Relaxed surfaces of NiCuGeMg2P (Pmm2)

Miller indices refer to the conventional cell with roughly a = 3.8 Å, b = 3.8 Å, c = 6.0 Å. A slab's termination, or an adsorbate's site, needn't be the most stable one. Unless it was free, the lattice is the bulk crystal's, which may come from another functional.

A (001) slab (3 Cu, 3 Ge, 6 Mg, 3 Ni and 3 P atoms), relaxed in PBEsol with the first 6 atoms held:
18
Lattice="3.8379 0 0 0 3.8382 0 0 0 30.5732" pbc="T T F"
Mg 0 1.919 13.27
P 1.919 0 13.858
Ni 0 0 15.174
Cu 1.919 1.919 15.207
Ge 0 1.919 16.701
Mg 1.919 0 17.303
Mg 0 1.919 7.204
P 1.919 0 7.672
Ni 0 0 9.062
Cu 1.919 1.919 9.108
Ge 0 1.919 10.595
Mg 1.919 0 11.184
Mg 0 1.919 19.387
P 1.919 0 19.966
Ni 0 0 21.277
Cu 1.919 1.919 21.304
Ge 0 1.919 22.907
Mg 1.919 0 23.317

A (111) slab (5 Cu, 5 Ge, 10 Mg, 5 Ni and 5 P atoms), relaxed in PBEsol with the first 10 atoms held:
30
Lattice="5.4278 0 0 2.7137 6.6854 0 0 0 25.5672" pbc="T T F"
Mg 4.071 2.2 10.728
P 1.357 2.737 10.966
Ge 4.071 5.335 12.12
Mg 6.785 5.886 12.365
Ni 5.428 3.389 12.741
Cu 2.714 3.419 12.754
Mg 1.357 1.098 13.208
P 4.071 1.636 13.447
Ge 6.785 4.234 14.601
Mg 4.071 4.784 14.845
Ge 1.442 0.792 7.057
Mg 4.122 1.346 7.416
Cu 2.81 5.67 7.881
Ni 5.333 5.681 7.992
Mg 1.354 3.298 8.189
P 4.074 3.822 8.432
Ge 6.801 6.399 9.657
Mg 1.363 0.359 9.901
Ni 2.715 4.466 10.266
Cu 5.416 4.49 10.279
Ni 2.729 2.319 15.225
Cu 5.403 2.365 15.248
Mg 6.788 6.647 15.642
P 1.382 0.602 15.909
Ge 4.095 3.148 17.203
Mg 6.805 3.656 17.401
Ni 5.372 1.131 17.515
Cu 2.805 1.182 17.634
Mg 4.105 5.679 18.138
P 6.873 6.13 18.322

A (011) slab (5 Cu, 5 Ge, 10 Mg, 5 Ni and 5 P atoms), relaxed in PBEsol with the first 14 atoms held:
30
Lattice="3.8379 0 0 0 7.2154 0 0 0 30.0498" pbc="T T F"
Ge 0 1.762 11.715
P 1.919 5.19 11.828
Ni 0 4.076 12.527
Mg 0 6.709 13.14
Mg 1.919 2.272 13.66
Cu 1.919 5.068 14.17
Ge 0 3.803 14.965
P 1.919 0.016 15.078
Ni 0 6.118 15.777
Mg 0 1.535 16.39
Mg 1.919 4.314 16.91
Cu 1.919 7.11 17.42
Ge 0 5.845 18.215
P 1.919 2.058 18.328
Mg 1.919 5.417 7.427
Cu 1.919 1.025 7.905
Ge 0 6.977 8.353
P 1.919 3.159 8.568
Ni 0 2.059 9.239
Mg 0 4.673 9.891
Mg 1.919 0.206 10.444
Cu 1.919 3.014 10.907
Ni 0 0.937 19.09
Mg 0 3.564 19.534
Mg 1.919 6.337 20.169
Cu 1.919 1.866 20.709
Ge 0 0.657 21.586
P 1.919 4.043 21.725
Ni 0 2.986 21.934
Mg 0 5.473 22.66

A (100) slab (4 Cu, 4 Ge, 8 Mg, 4 Ni and 4 P atoms), relaxed in PBEsol with the first 12 atoms held:
24
Lattice="3.8382 0 0 0 6.1098 0 0 0 27.7527" pbc="T T F"
Ni 0 0.009 10.998
Ge 1.919 1.536 10.998
Mg 1.919 4.215 10.998
Cu 1.919 0.043 12.917
Mg 0 2.139 12.917
P 0 4.803 12.917
Ni 0 0.009 14.836
Ge 1.919 1.536 14.836
Mg 1.919 4.215 14.836
Cu 1.919 0.043 16.755
Mg 0 2.139 16.755
P 0 4.803 16.755
Ge 1.919 1.348 6.905
Mg 1.919 4.247 7.114
Ni 0 0.093 7.423
Mg 0 2.136 9.025
Cu 1.919 0.056 9.101
P 0 4.751 9.089
Ni 0 0.003 18.639
Ge 1.919 1.526 18.726
Mg 1.919 4.194 18.677
Cu 1.919 6.039 20.511
Mg 0 2.153 20.569
P 0 4.831 20.596
